Relaxed surfaces of Ag2SnTe3Ca6 (C2/m)

Miller indices refer to the conventional cell with roughly a = 7.7 Å, b = 13.4 Å, c = 7.7 Å, beta = 109.5°. A slab's termination, or an adsorbate's site, needn't be the most stable one. Unless it was free, the lattice is the bulk crystal's, which may come from another functional.

A (131) slab (8 Ag, 24 Ca, 4 Sn and 12 Te atoms), relaxed in r2SCAN+rVV10 with the first 24 atoms held:
48
Lattice="10.0625 0 0 4.1579 11.8938 0 0 0 24.7" pbc="T T F"
Te 5.422 1.502 10.687
Ca 2.427 2.529 10.728
Ca 10.655 6.35 10.675
Ca 4.519 8.39 10.688
Ag 5.566 11.402 10.723
Sn 9.543 3.458 10.768
Ca 6.597 4.387 10.807
Te 3.601 5.415 10.848
Ag 7.616 7.408 10.813
Te 11.622 9.405 10.768
Ca 8.662 10.42 10.847
Ca 8.431 0.566 10.86
Ca 5.459 1.373 13.84
Ca 9.385 3.412 13.853
Te 6.425 4.428 13.932
Ag 10.431 6.424 13.887
Te 4.383 8.418 13.852
Ca 11.451 9.446 13.893
Sn 8.504 10.374 13.932
Te 8.467 0.437 14.013
Ag 2.419 2.431 13.977
Ca 3.465 5.443 14.012
Ca 7.392 7.482 14.025
Ca 5.558 11.303 13.972
Te 2.614 2.49 7.422
Te 10.523 6.433 7.431
Sn 4.737 8.471 7.522
Te 8.911 10.524 7.555
Ca 5.896 11.326 7.62
Ag 8.66 0.423 7.724
Ca 5.585 1.584 7.671
Ag 6.581 4.614 7.665
Ca 3.493 5.583 7.718
Ca 7.678 7.682 7.687
Ca 11.79 9.271 7.684
Ca 9.712 3.469 7.775
Ca 8.335 10.364 16.925
Ca 8.304 0.355 17.029
Ag 5.229 1.515 16.976
Ca 6.258 4.562 17.016
Ca 10.369 6.15 17.013
Ca 4.491 8.25 16.982
Ag 11.466 9.218 17.035
Ca 2.088 2.507 17.08
Te 9.136 3.308 17.145
Sn 3.248 5.362 17.178
Te 7.524 7.4 17.269
Te 5.371 11.342 17.278

A (10-1) slab (8 Ag, 24 Ca, 4 Sn and 12 Te atoms), relaxed in r2SCAN+rVV10 with the first 24 atoms held:
48
Lattice="9.0943 0 0 0 13.2263 0 0 0 24.579" pbc="T T F"
Sn 2.195 0 10.715
Te 6.742 0 10.715
Ca 4.441 2.121 10.676
Te 6.742 4.296 10.715
Ag 2.195 4.471 10.715
Ca 8.883 6.613 10.659
Ag 2.195 8.755 10.715
Te 6.742 8.93 10.715
Ca 4.441 11.105 10.676
Ca 9.043 2.121 10.754
Ca 4.6 6.613 10.771
Ca 9.043 11.105 10.754
Ca 1.984 0 13.808
Ca 6.635 4.492 13.825
Ca 6.635 8.735 13.825
Ca 6.795 0 13.92
Ag 4.389 2.142 13.864
Te 8.937 2.317 13.864
Ca 2.143 4.492 13.903
Sn 4.389 6.613 13.864
Te 8.937 6.613 13.864
Ca 2.143 8.735 13.903
Te 8.937 10.91 13.864
Ag 4.389 11.084 13.864
Te 4.575 2.277 7.368
Te 4.575 10.95 7.368
Sn 0.074 6.613 7.526
Ag 9.08 2.153 7.62
Ca 2.317 4.529 7.624
Ca 6.842 4.536 7.64
Te 4.562 6.613 7.593
Ca 2.317 8.698 7.624
Ca 6.842 8.69 7.64
Ag 9.08 11.074 7.62
Ca 2.455 0 7.725
Ca 6.684 0 7.661
Ca 8.837 2.077 16.939
Ca 4.13 6.613 16.854
Ca 8.995 6.613 16.918
Ca 8.837 11.149 16.939
Te 2.022 0 16.987
Ca 4.267 2.085 16.955
Ag 6.599 4.46 16.96
Ag 6.599 8.766 16.96
Ca 4.267 11.142 16.955
Sn 6.511 0 17.053
Te 2.009 4.336 17.211
Te 2.009 8.89 17.211

A (010) slab (4 Ag, 12 Ca, 2 Sn and 6 Te atoms), relaxed in r2SCAN+rVV10:
24
Lattice="7.6766 0 0 -2.4765 7.4609 0 0 0 26.2665" pbc="T T F"
Te -1.238 3.73 7.292
Ca 1.184 1.871 7.959
Ca 4.016 5.59 7.959
Ag 3.838 0 8.362
Ca 5.378 2.101 9.735
Ca -0.178 5.36 9.735
Te 2.6 3.73 9.917
Sn 0 0 9.952
Ag 3.838 0 11.457
Ca 1.234 1.757 12.132
Ca 3.966 5.704 12.132
Te -1.238 3.73 12.156
Ca 5.072 1.757 14.134
Te 2.6 3.73 14.11
Ca 0.128 5.704 14.134
Ag 0 0 14.809
Sn 3.838 0 16.314
Te -1.238 3.73 16.35
Ca 1.54 2.101 16.531
Ca 3.661 5.36 16.531
Ag 0 0 17.905
Ca 5.023 1.871 18.308
Ca 0.177 5.59 18.308
Te 2.6 3.73 18.974
